Relaxed structures from a DFT study of interstitial H in Al2O3 (R-3c)

They can include metastable forms and reference structures, such as a clean host or a free molecule. Learned potentials proposed many of the starting structures, and made any amorphous part.

A periodic cell (Al76HO114, charge +1), relaxed in HSE06:
191
Lattice="4.7596 10.9917 -4.3321 7.1393 -9.6178 -4.3321 -11.8989 -1.374 -4.3321" pbc="T T T"
Al 0.003 0 -11.074
Al 0.004 -2.751 -10.592
Al -2.361 1.384 -10.608
Al 2.379 1.375 -10.585
O -3.108 -2.857 -9.75
O -0.718 -1.264 -9.75
O -3.27 -0.011 -9.785
O -0.722 1.264 -9.75
O -3.103 2.858 -9.752
O -3.115 -5.377 -9.746
O -0.925 -4.12 -9.746
O 1.652 -2.862 -9.747
O 4.032 -1.263 -9.747
O 1.462 0 -9.748
O 6.216 -0.003 -9.747
O 4.031 1.261 -9.747
O 1.653 2.862 -9.744
O -0.921 4.127 -9.745
O -3.11 5.378 -9.745
Al -4.763 -5.495 -8.904
Al 0.001 -5.484 -8.895
Al -2.352 -1.39 -8.912
Al 2.379 -1.377 -8.909
Al 7.142 -1.378 -8.91
Al 4.758 2.749 -8.905
Al -4.753 2.765 -8.907
Al 0.004 2.75 -8.904
Al -2.381 6.845 -8.885
Al -4.649 0.033 -8.552
Al -4.759 -8.239 -8.423
Al -2.382 -4.126 -8.425
Al 2.381 -4.124 -8.422
Al 0.005 0.004 -8.426
Al 4.757 -0.005 -8.426
Al 9.526 0 -8.431
Al -2.374 4.115 -8.423
Al 2.382 4.121 -8.418
Al -4.771 8.232 -8.41
O -3.835 -9.617 -7.584
O -6.409 -8.351 -7.584
O -1.653 -8.357 -7.578
O -4.033 -6.753 -7.581
O 0.728 -6.756 -7.576
O -6.218 -5.49 -7.575
O -1.459 -5.494 -7.578
O 3.304 -5.496 -7.581
O -4.036 -4.228 -7.583
O 0.727 -4.233 -7.581
O 5.492 -4.235 -7.581
O -6.426 -2.607 -7.581
O -1.659 -2.634 -7.582
O 3.108 -2.637 -7.584
O 7.868 -2.636 -7.582
O -3.849 -1.354 -7.598
O 0.922 -1.373 -7.581
O 5.683 -1.373 -7.577
O 10.442 -1.373 -7.584
O -1.652 -0.112 -7.587
O 3.114 -0.111 -7.573
O 7.869 -0.115 -7.591
O -4.014 1.488 -7.598
O 0.733 1.485 -7.577
O 5.488 1.484 -7.585
O 10.254 1.49 -7.591
O -1.45 2.748 -7.582
O 3.308 2.741 -7.57
O -6.215 2.757 -7.575
O 8.068 2.751 -7.595
O -4.028 4.009 -7.581
O 0.734 4.008 -7.577
O 5.49 4.007 -7.579
O -6.411 5.608 -7.581
O -1.649 5.607 -7.581
O 3.108 5.608 -7.581
O -3.837 6.864 -7.572
O 0.921 6.866 -7.585
O -6.413 8.131 -7.582
O -1.651 8.14 -7.594
O -4.029 9.727 -7.588
O -6.275 -0.028 -7.508
Al -4.758 -2.748 -6.754
H -5.688 -0.285 -6.753
Al 7.144 1.376 -6.798
Al -7.14 -6.868 -6.737
Al -2.384 -6.867 -6.735
Al 2.382 -6.865 -6.736
Al 4.759 -2.756 -6.746
Al -0.004 -2.748 -6.741
Al 9.522 -2.745 -6.742
Al -2.37 1.378 -6.74
Al 2.38 1.37 -6.738
Al -7.174 1.466 -6.683
Al -4.761 5.494 -6.735
Al 0.003 5.491 -6.736
Al 4.758 5.496 -6.742
Al -2.383 9.615 -6.735
Al -4.761 -5.492 -6.255
Al -0.004 -5.495 -6.252
Al 4.761 -5.497 -6.258
Al -2.38 -1.364 -6.259
Al 2.37 -1.381 -6.268
Al 7.144 -1.378 -6.264
Al 0.009 2.748 -6.256
Al 4.768 2.75 -6.257
Al -9.543 2.76 -6.254
Al -4.747 2.757 -6.257
Al 2.381 6.868 -6.259
Al 7.137 6.864 -6.258
Al 2.377 -9.617 -6.24
Al -7.252 -1.454 -6.189
Al -2.382 6.865 -6.249
O -5.524 -1.421 -5.472
O 4.031 -9.731 -5.42
O 1.65 -8.131 -5.413
O 6.413 -8.129 -5.419
O -0.925 -6.87 -5.411
O 3.837 -6.868 -5.418
O -3.113 -5.603 -5.415
O 1.649 -5.608 -5.415
O 6.411 -5.605 -5.415
O -5.499 -3.986 -5.421
O -0.736 -4.007 -5.419
O 4.03 -4.014 -5.414
O -8.094 -2.795 -5.393
O -3.324 -2.732 -5.421
O 1.453 -2.75 -5.418
O 6.212 -2.74 -5.408
O -10.244 -1.491 -5.423
O -0.73 -1.483 -5.42
O 4.021 -1.507 -5.422
O -7.868 0.109 -5.423
O -3.116 0.116 -5.416
O 1.67 0.111 -5.407
O 6.414 0.122 -5.413
O -10.442 1.376 -5.414
O -5.682 1.383 -5.408
O -0.917 1.373 -5.417
O 3.884 1.369 -5.368
O -7.882 2.645 -5.4
O -3.104 2.635 -5.417
O 1.669 2.629 -5.411
O 6.433 2.639 -5.427
O -5.489 4.232 -5.413
O -0.723 4.232 -5.414
O 4.037 4.23 -5.411
O -3.301 5.492 -5.413
O 1.459 5.495 -5.414
O 6.216 5.496 -5.415
O -0.729 6.757 -5.418
O 4.029 6.755 -5.416
O 6.398 8.348 -5.418
O 1.651 8.356 -5.423
O 3.837 9.617 -5.421
Al 4.762 -8.242 -4.584
Al -2.384 -4.12 -4.576
Al 2.374 -4.123 -4.576
Al 4.756 -0.066 -4.615
Al -9.53 0.001 -4.567
Al 0.004 0 -4.576
Al -2.376 4.122 -4.572
Al 2.385 4.126 -4.574
Al 4.753 8.241 -4.576
Al -4.747 0.019 -4.528
Al 2.38 -6.864 -4.094
Al -4.756 -2.76 -4.085
Al -0.007 -2.752 -4.098
Al 4.753 -2.765 -4.093
Al -7.142 1.376 -4.06
Al -2.372 1.377 -4.092
Al 2.388 1.377 -4.085
Al 0.003 5.494 -4.091
Al 4.759 5.503 -4.095
O 0.92 -4.122 -3.252
O -1.658 -2.859 -3.257
O -4.041 -1.263 -3.259
O 0.723 -1.263 -3.257
O -1.457 0.001 -3.252
O -1.648 2.86 -3.25
O 3.108 -5.381 -3.249
O 3.106 -2.857 -3.249
O -6.217 0.002 -3.244
O 3.333 0.005 -3.234
O -4.028 1.263 -3.244
O 0.736 1.26 -3.249
O 3.122 2.859 -3.241
O 0.927 4.118 -3.249
O 3.109 5.382 -3.245
Al -2.381 -1.375 -2.412
Al 2.343 -1.397 -2.409
Al -0.001 2.745 -2.408
Al -0.005 0.003 -1.926

A periodic cell (Al76HO114, charge -1), relaxed in HSE06:
191
Lattice="4.7596 10.9917 -4.3321 7.1393 -9.6178 -4.3321 -11.8989 -1.374 -4.3321" pbc="T T T"
Al 0.01 -0.011 -11.069
Al 0.014 -2.745 -10.592
Al -2.372 1.369 -10.591
Al 2.376 1.36 -10.592
O -0.92 -4.12 -9.75
O -0.726 -1.265 -9.751
O 4.027 1.261 -9.751
O 1.651 2.857 -9.75
O -3.096 -5.388 -9.747
O -3.104 -2.862 -9.747
O 1.654 -2.855 -9.734
O 4.026 -1.262 -9.734
O -3.292 0 -9.744
O 1.46 -0.005 -9.734
O 6.214 0.001 -9.749
O -0.728 1.259 -9.749
O -3.104 2.85 -9.745
O -0.919 4.115 -9.749
O -3.1 5.361 -9.731
Al -4.743 -5.511 -8.906
Al 0.003 -5.495 -8.907
Al -2.372 -1.378 -8.905
Al 7.137 -1.371 -8.907
Al -4.755 2.749 -8.905
Al -0.001 2.745 -8.907
Al 4.753 2.743 -8.905
Al -2.388 6.873 -8.913
Al 2.38 -1.374 -8.813
Al -4.759 8.244 -8.516
Al -4.758 -8.253 -8.424
Al -2.376 -4.125 -8.424
Al 2.378 -4.113 -8.416
Al -4.738 0.007 -8.423
Al 0.009 -0.003 -8.416
Al 4.753 -0.006 -8.416
Al 9.521 -0.003 -8.422
Al -2.379 4.125 -8.422
Al 2.375 4.121 -8.424
O -3.838 -9.621 -7.578
O -6.41 -8.361 -7.582
O -1.653 -8.358 -7.58
O -4.025 -6.767 -7.585
O 0.725 -6.764 -7.579
O -6.199 -5.512 -7.582
O -1.463 -5.504 -7.584
O 3.3 -5.496 -7.581
O 0.713 -4.252 -7.598
O -4.024 -4.238 -7.577
O 5.49 -4.233 -7.585
O -6.403 -2.635 -7.582
O -1.651 -2.638 -7.585
O 3.108 -2.649 -7.561
O 7.878 -2.637 -7.584
O -3.829 -1.376 -7.581
O 0.912 -1.367 -7.561
O 5.706 -1.378 -7.598
O 10.445 -1.375 -7.58
O -6.367 -0.093 -7.578
O -1.65 -0.109 -7.581
O 3.12 -0.106 -7.561
O 7.875 -0.113 -7.579
O -4.021 1.494 -7.582
O 0.721 1.509 -7.598
O 5.49 1.484 -7.58
O 10.25 1.484 -7.579
O 3.3 2.749 -7.585
O 8.064 2.735 -7.582
O -6.213 2.751 -7.582
O -1.46 2.754 -7.579
O -4.031 4.013 -7.579
O 0.725 4.019 -7.584
O 5.482 4.004 -7.581
O -6.407 5.608 -7.578
O -1.652 5.611 -7.58
O 3.102 5.604 -7.577
O -3.839 6.875 -7.595
O 0.912 6.869 -7.585
O -6.405 8.131 -7.595
O -1.653 8.135 -7.578
O -4.034 9.725 -7.595
Al 0.007 -2.753 -6.756
Al 4.761 -2.74 -6.756
Al 2.372 1.371 -6.756
Al -7.144 -6.877 -6.739
Al -2.38 -6.879 -6.738
Al 2.374 -6.869 -6.737
Al -4.76 -2.748 -6.738
Al 9.527 -2.744 -6.738
Al -7.131 1.373 -6.739
Al -2.376 1.379 -6.737
Al 7.142 1.368 -6.737
Al -4.755 5.51 -6.737
Al -0.007 5.501 -6.738
Al 4.759 5.496 -6.738
Al -2.394 9.615 -6.737
Al 2.372 -9.622 -6.259
Al -4.763 -5.501 -6.26
Al -0.009 -5.495 -6.258
Al 4.759 -5.496 -6.259
Al -2.38 -1.373 -6.259
Al 7.143 -1.382 -6.258
Al -9.513 2.747 -6.26
Al 4.76 2.748 -6.259
Al -4.759 2.757 -6.259
Al 0.005 2.755 -6.258
Al -2.389 6.88 -6.26
Al 2.377 6.876 -6.26
Al -7.146 -1.369 -6.24
Al 7.147 6.873 -6.24
Al 2.38 -1.374 -5.982
O 1.389 -2.877 -5.466
O 4.177 -1.48 -5.466
O 1.573 0.235 -5.466
O 4.021 -9.729 -5.413
O 1.646 -8.141 -5.412
O 6.409 -8.133 -5.412
O -0.926 -6.873 -5.415
O 3.837 -6.878 -5.42
O -3.118 -5.616 -5.415
O 1.646 -5.631 -5.415
O 6.413 -5.616 -5.416
O -5.489 -4.013 -5.416
O -0.772 -4.029 -5.419
O 4.036 -4.016 -5.415
O -8.051 -2.755 -5.436
O 6.255 -2.776 -5.419
O -3.31 -2.746 -5.416
O -10.247 -1.473 -5.436
O -5.488 -1.484 -5.412
O -0.736 -1.487 -5.415
O -7.852 0.13 -5.398
O -3.115 0.116 -5.42
O 6.434 0.119 -5.415
O -10.439 1.375 -5.416
O -5.676 1.382 -5.413
O -0.94 1.391 -5.415
O 3.84 1.381 -5.415
O -7.864 2.642 -5.417
O -3.114 2.645 -5.412
O 6.418 2.64 -5.42
O 1.657 2.683 -5.419
O -5.486 4.236 -5.417
O -0.729 4.239 -5.415
O 4.037 4.239 -5.416
O -3.301 5.499 -5.418
O 1.455 5.508 -5.415
O 6.219 5.495 -5.412
O -0.731 6.76 -5.418
O 4.029 6.76 -5.416
O 6.399 8.35 -5.436
O 1.644 8.356 -5.417
O 3.814 9.622 -5.398
Al 4.758 -8.248 -4.573
Al 2.384 -4.157 -4.56
Al -2.401 -4.129 -4.574
Al -9.517 -0.009 -4.58
Al -4.763 0.003 -4.573
Al -0.033 0.015 -4.56
Al 4.789 0.021 -4.56
Al -2.381 4.131 -4.573
Al 2.385 4.144 -4.574
Al 4.767 8.25 -4.58
H 2.38 -1.374 -4.332
Al 2.375 -6.892 -4.091
Al -0.029 -2.769 -4.105
Al 4.792 -2.763 -4.105
Al -4.768 -2.744 -4.092
Al -7.143 1.373 -4.09
Al -2.397 1.389 -4.091
Al 2.376 1.41 -4.105
Al 0.001 5.501 -4.092
Al 4.767 5.501 -4.092
O -4.043 1.266 -3.25
O 3.113 5.393 -3.253
O 3.103 -5.431 -3.246
O 0.92 -4.129 -3.25
O 3.187 -2.983 -3.199
O -1.674 -2.867 -3.25
O -4.035 -1.26 -3.25
O 0.583 -1.268 -3.199
O -6.22 -0.001 -3.247
O -1.495 0.028 -3.246
O 3.37 0.129 -3.199
O 0.724 1.268 -3.25
O -1.653 2.868 -3.249
O 3.114 2.883 -3.25
O 0.923 4.13 -3.245
Al 2.38 -1.374 -2.683
Al -2.384 -1.366 -2.407
Al 0.001 2.748 -2.406
Al -0.001 -0.008 -1.908

A periodic cell (Al76HO114, net moment 1 μB), relaxed in HSE06:
191
Lattice="4.7596 10.9917 -4.3321 7.1393 -9.6178 -4.3321 -11.8989 -1.374 -4.3321" pbc="T T T"
Al 0.003 -0.001 -11.074
Al 0.004 -2.751 -10.592
Al -2.361 1.384 -10.607
Al 2.379 1.375 -10.585
O -3.107 -2.859 -9.752
O -0.718 -1.264 -9.751
O -3.269 -0.011 -9.785
O -0.722 1.263 -9.75
O -3.103 2.858 -9.752
O -3.115 -5.377 -9.746
O -0.924 -4.121 -9.747
O 1.652 -2.862 -9.747
O 4.031 -1.263 -9.746
O 1.461 0 -9.748
O 6.215 -0.003 -9.746
O 4.031 1.26 -9.747
O 1.653 2.861 -9.744
O -0.921 4.125 -9.745
O -3.111 5.377 -9.745
Al -4.764 -5.495 -8.904
Al 0.001 -5.484 -8.896
Al -2.352 -1.391 -8.912
Al 2.378 -1.377 -8.909
Al 7.142 -1.379 -8.911
Al 0.004 2.749 -8.905
Al 4.757 2.748 -8.906
Al -4.754 2.765 -8.908
Al -2.381 6.845 -8.887
Al -4.649 0.032 -8.55
Al -4.76 -8.24 -8.423
Al -2.382 -4.126 -8.424
Al 2.381 -4.124 -8.422
Al 0.006 0.004 -8.425
Al 4.757 -0.005 -8.425
Al 9.525 0 -8.43
Al -2.374 4.115 -8.422
Al 2.382 4.121 -8.418
Al -4.771 8.232 -8.41
O -3.836 -9.617 -7.583
O -6.409 -8.352 -7.584
O -1.654 -8.357 -7.577
O -4.033 -6.754 -7.58
O 0.727 -6.755 -7.575
O -6.218 -5.493 -7.576
O -1.459 -5.495 -7.578
O 3.304 -5.497 -7.581
O -4.036 -4.23 -7.583
O 0.727 -4.234 -7.581
O 5.49 -4.236 -7.581
O -6.426 -2.609 -7.582
O -1.657 -2.635 -7.583
O 3.107 -2.638 -7.584
O 7.868 -2.636 -7.582
O -3.846 -1.357 -7.6
O 0.923 -1.374 -7.582
O 5.682 -1.374 -7.577
O 10.442 -1.373 -7.585
O -1.65 -0.113 -7.587
O 3.112 -0.113 -7.574
O 7.87 -0.116 -7.593
O -4.013 1.49 -7.6
O 0.733 1.485 -7.578
O 5.487 1.484 -7.586
O 10.255 1.489 -7.591
O -1.449 2.748 -7.581
O 3.308 2.742 -7.571
O -6.215 2.76 -7.575
O 8.068 2.751 -7.595
O -4.028 4.01 -7.581
O 0.733 4.007 -7.577
O 5.49 4.007 -7.58
O -6.411 5.609 -7.581
O -1.65 5.605 -7.58
O 3.107 5.608 -7.581
O -3.838 6.863 -7.572
O 0.921 6.866 -7.584
O -6.414 8.13 -7.582
O -1.653 8.136 -7.59
O -4.031 9.727 -7.586
O -6.277 -0.023 -7.507
Al -4.758 -2.749 -6.753
H -5.675 -0.262 -6.751
Al 7.143 1.375 -6.799
Al -7.141 -6.869 -6.738
Al -2.384 -6.867 -6.735
Al 2.381 -6.866 -6.737
Al 4.759 -2.756 -6.747
Al -0.004 -2.749 -6.742
Al 9.521 -2.744 -6.742
Al -2.37 1.377 -6.74
Al 2.38 1.371 -6.738
Al -7.176 1.467 -6.686
Al -4.761 5.494 -6.736
Al 0.002 5.491 -6.737
Al 4.758 5.495 -6.743
Al -2.383 9.615 -6.736
Al -4.761 -5.493 -6.254
Al -0.004 -5.495 -6.252
Al 4.76 -5.498 -6.257
Al -2.38 -1.365 -6.259
Al 2.369 -1.381 -6.267
Al 7.144 -1.379 -6.263
Al 0.008 2.748 -6.255
Al 4.768 2.749 -6.256
Al -9.545 2.76 -6.253
Al -4.747 2.758 -6.256
Al 2.38 6.868 -6.259
Al 7.137 6.864 -6.257
Al 2.377 -9.617 -6.24
Al -7.248 -1.453 -6.189
Al -2.382 6.866 -6.248
O -5.523 -1.432 -5.461
O 4.031 -9.731 -5.419
O 1.65 -8.131 -5.413
O 6.412 -8.129 -5.419
O -0.925 -6.87 -5.411
O 3.836 -6.869 -5.418
O -3.112 -5.605 -5.415
O 1.649 -5.609 -5.415
O 6.41 -5.606 -5.415
O -5.498 -3.991 -5.42
O -0.735 -4.008 -5.418
O 4.03 -4.015 -5.414
O -8.095 -2.795 -5.393
O 1.452 -2.751 -5.418
O -3.322 -2.735 -5.421
O 6.212 -2.742 -5.409
O -10.246 -1.492 -5.421
O -0.73 -1.484 -5.42
O 4.02 -1.508 -5.423
O -7.869 0.111 -5.422
O -3.113 0.116 -5.415
O 1.668 0.111 -5.408
O 6.416 0.122 -5.415
O -10.444 1.376 -5.414
O -5.683 1.387 -5.404
O -0.918 1.373 -5.416
O 3.879 1.369 -5.372
O -7.884 2.647 -5.4
O -3.103 2.635 -5.417
O 1.667 2.629 -5.411
O 6.435 2.64 -5.429
O -5.489 4.234 -5.413
O -0.724 4.232 -5.414
O 4.037 4.232 -5.412
O -3.302 5.492 -5.412
O 1.458 5.495 -5.415
O 6.215 5.497 -5.415
O -0.729 6.756 -5.417
O 4.028 6.755 -5.416
O 6.397 8.348 -5.419
O 1.651 8.355 -5.422
O 3.836 9.617 -5.42
Al 4.762 -8.242 -4.584
Al -2.384 -4.121 -4.577
Al 2.374 -4.124 -4.576
Al 4.756 -0.066 -4.616
Al -9.53 0.001 -4.568
Al 0.004 0 -4.576
Al -2.377 4.121 -4.573
Al 2.384 4.125 -4.575
Al 4.752 8.241 -4.576
Al -4.748 0.017 -4.531
Al 2.379 -6.865 -4.094
Al -4.757 -2.759 -4.084
Al -0.007 -2.753 -4.097
Al 4.753 -2.766 -4.091
Al -7.142 1.376 -4.06
Al -2.373 1.377 -4.091
Al 2.388 1.376 -4.084
Al 0.002 5.494 -4.091
Al 4.758 5.503 -4.094
O 0.92 -4.123 -3.253
O -1.658 -2.86 -3.256
O -4.04 -1.263 -3.256
O 0.721 -1.264 -3.257
O -1.457 0.001 -3.251
O -1.649 2.86 -3.25
O 3.107 -5.382 -3.249
O 3.104 -2.86 -3.249
O -6.217 0.002 -3.242
O 3.331 0.004 -3.234
O -4.028 1.263 -3.244
O 0.735 1.259 -3.248
O 3.118 2.862 -3.241
O 0.925 4.119 -3.248
O 3.108 5.383 -3.246
Al -2.381 -1.375 -2.412
Al 2.344 -1.396 -2.41
Al -0.001 2.745 -2.408
Al -0.005 0.003 -1.926

A periodic cell (Al76HO114, charge +1), relaxed in HSE06:
191
Lattice="4.7596 10.9917 -4.3321 7.1393 -9.6178 -4.3321 -11.8989 -1.374 -4.3321" pbc="T T T"
Al 0.002 0.004 -11.072
Al 0.003 -2.749 -10.592
Al -2.379 1.374 -10.588
Al 2.387 1.376 -10.587
O -3.105 -5.385 -9.753
O -0.92 -4.121 -9.754
O -3.103 -2.86 -9.754
O 1.654 -2.86 -9.752
O -0.725 -1.261 -9.75
O 1.461 0.001 -9.751
O -0.918 4.122 -9.753
O 4.038 -1.26 -9.745
O -3.299 -0.001 -9.75
O 6.227 0.001 -9.747
O -0.725 1.261 -9.75
O 4.037 1.26 -9.744
O -3.107 2.859 -9.75
O 1.654 2.856 -9.748
O -3.101 5.384 -9.744
Al -4.753 -5.495 -8.91
Al 0.001 -5.497 -8.913
Al -2.378 -1.374 -8.912
Al 2.383 -1.375 -8.925
Al 7.15 -1.372 -8.908
Al -4.757 2.743 -8.906
Al 0.001 2.75 -8.916
Al 4.767 2.746 -8.906
Al -2.356 6.859 -8.889
Al -4.755 -8.238 -8.42
Al -2.377 -4.124 -8.432
Al 2.385 -4.127 -8.429
Al -4.76 -0.004 -8.427
Al 0.001 0.001 -8.43
Al 4.765 -0.002 -8.421
Al 9.522 0.002 -8.426
Al -2.379 4.122 -8.428
Al 2.387 4.119 -8.43
Al -4.751 8.242 -8.366
O -3.832 -9.62 -7.589
O -6.407 -8.357 -7.581
O -1.646 -8.358 -7.584
O -4.024 -6.759 -7.586
O 0.734 -6.759 -7.583
O -6.209 -5.499 -7.584
O -1.453 -5.498 -7.588
O 3.307 -5.496 -7.581
O -4.025 -4.235 -7.586
O 0.732 -4.236 -7.588
O 5.495 -4.236 -7.584
O -6.408 -2.637 -7.578
O -1.649 -2.634 -7.587
O 3.116 -2.638 -7.589
O 7.875 -2.634 -7.588
O -3.834 -1.374 -7.582
O 0.927 -1.377 -7.589
O 5.687 -1.375 -7.582
O 10.451 -1.368 -7.596
O -6.415 -0.115 -7.583
O -1.647 -0.11 -7.578
O 3.103 -0.112 -7.575
O 7.874 -0.111 -7.586
O -4.034 1.484 -7.585
O 0.733 1.477 -7.571
O 5.488 1.482 -7.576
O 10.257 1.483 -7.592
O -6.215 2.747 -7.582
O 3.306 2.748 -7.58
O 8.066 2.744 -7.583
O -1.454 2.752 -7.593
O -4.029 4.008 -7.584
O 0.735 4.01 -7.584
O 5.492 4.003 -7.582
O -6.405 5.609 -7.586
O -1.643 5.607 -7.581
O 3.114 5.608 -7.588
O -3.826 6.868 -7.57
O 0.934 6.874 -7.583
O -6.407 8.133 -7.58
O -1.638 8.131 -7.574
O -4.024 9.732 -7.574
Al 0.001 -2.75 -6.772
Al -2.389 1.385 -6.756
Al -7.131 -6.872 -6.74
Al -2.375 -6.871 -6.745
Al 2.382 -6.867 -6.735
Al -4.752 -2.754 -6.742
Al 4.772 -2.752 -6.742
Al 9.525 -2.747 -6.747
Al -7.136 1.377 -6.738
Al 2.388 1.384 -6.748
Al 7.142 1.371 -6.74
Al -4.755 5.49 -6.739
Al 0.007 5.502 -6.741
Al 4.763 5.483 -6.739
Al -2.366 9.62 -6.735
Al 2.39 -9.62 -6.255
Al -4.757 -5.498 -6.264
Al 0.004 -5.509 -6.27
Al 4.761 -5.495 -6.259
Al -7.108 -1.358 -6.254
Al -2.385 -1.375 -6.266
Al 2.396 -1.395 -6.304
Al 7.145 -1.375 -6.261
Al -9.514 2.75 -6.259
Al 4.762 2.74 -6.256
Al -4.763 2.75 -6.26
Al 0.004 2.772 -6.279
Al 7.149 6.849 -6.256
Al 2.391 6.865 -6.258
Al -2.371 6.87 -6.249
O 3.889 9.621 -5.465
O 4.055 -9.73 -5.425
O 1.659 -8.135 -5.414
O 6.406 -8.112 -5.41
O -0.919 -6.874 -5.418
O 3.84 -6.868 -5.415
O -3.108 -5.615 -5.42
O 1.652 -5.61 -5.417
O 6.416 -5.604 -5.42
O -5.478 -4.011 -5.415
O -0.738 -4.02 -5.433
O 4.036 -4.01 -5.415
O 1.462 -2.759 -5.424
O -8.024 -2.738 -5.38
O -3.295 -2.749 -5.418
O 6.22 -2.747 -5.417
O -10.239 -1.497 -5.419
O -5.473 -1.484 -5.415
O -0.724 -1.483 -5.41
O 4.026 -1.491 -5.416
O 1.619 0.046 -5.361
O -7.862 0.11 -5.415
O -3.098 0.118 -5.411
O 6.413 0.108 -5.415
O -10.44 1.367 -5.425
O -5.678 1.372 -5.416
O -0.949 1.421 -5.44
O 3.82 1.356 -5.412
O -7.864 2.633 -5.418
O -3.116 2.643 -5.416
O 1.646 2.612 -5.412
O 6.41 2.63 -5.414
O -5.487 4.235 -5.418
O -0.724 4.24 -5.42
O 4.032 4.226 -5.417
O -3.298 5.497 -5.415
O 1.465 5.492 -5.421
O 6.219 5.489 -5.418
O -0.717 6.76 -5.417
O 4.042 6.757 -5.421
O 1.673 8.361 -5.421
O 6.438 8.35 -5.405
Al 4.755 -8.237 -4.565
Al -2.398 -4.135 -4.58
Al 2.395 -4.135 -4.573
Al -9.51 0.004 -4.569
Al -4.755 0.001 -4.572
Al 4.763 -0.012 -4.574
Al -0.107 0.08 -4.644
Al -2.376 4.129 -4.577
Al 2.383 4.117 -4.576
Al 4.772 8.24 -4.575
Al 2.381 -6.875 -4.091
Al -0.029 -2.842 -4.149
Al 4.771 -2.754 -4.094
Al -4.752 -2.743 -4.091
H 1.457 -1.089 -4.078
Al -7.132 1.373 -4.091
Al -2.408 1.398 -4.093
Al 2.387 1.374 -4.078
Al 0.006 5.499 -4.096
Al 4.763 5.494 -4.092
O 0.927 -4.135 -3.256
O -1.631 -2.86 -3.259
O -4.015 -1.259 -3.251
O 0.869 -1.348 -3.324
O -1.421 -0.005 -3.267
O 0.719 1.233 -3.251
O -1.647 2.857 -3.253
O 0.928 4.118 -3.258
O 3.112 5.381 -3.254
O 3.114 -5.387 -3.25
O 3.128 -2.864 -3.233
O -6.208 -0.002 -3.25
O 3.294 -0.022 -3.234
O -4.028 1.263 -3.244
O 3.109 2.855 -3.249
Al -2.365 -1.378 -2.415
Al 0.001 2.767 -2.409
Al 2.495 -1.41 -2.28
Al 0.002 0.066 -1.886
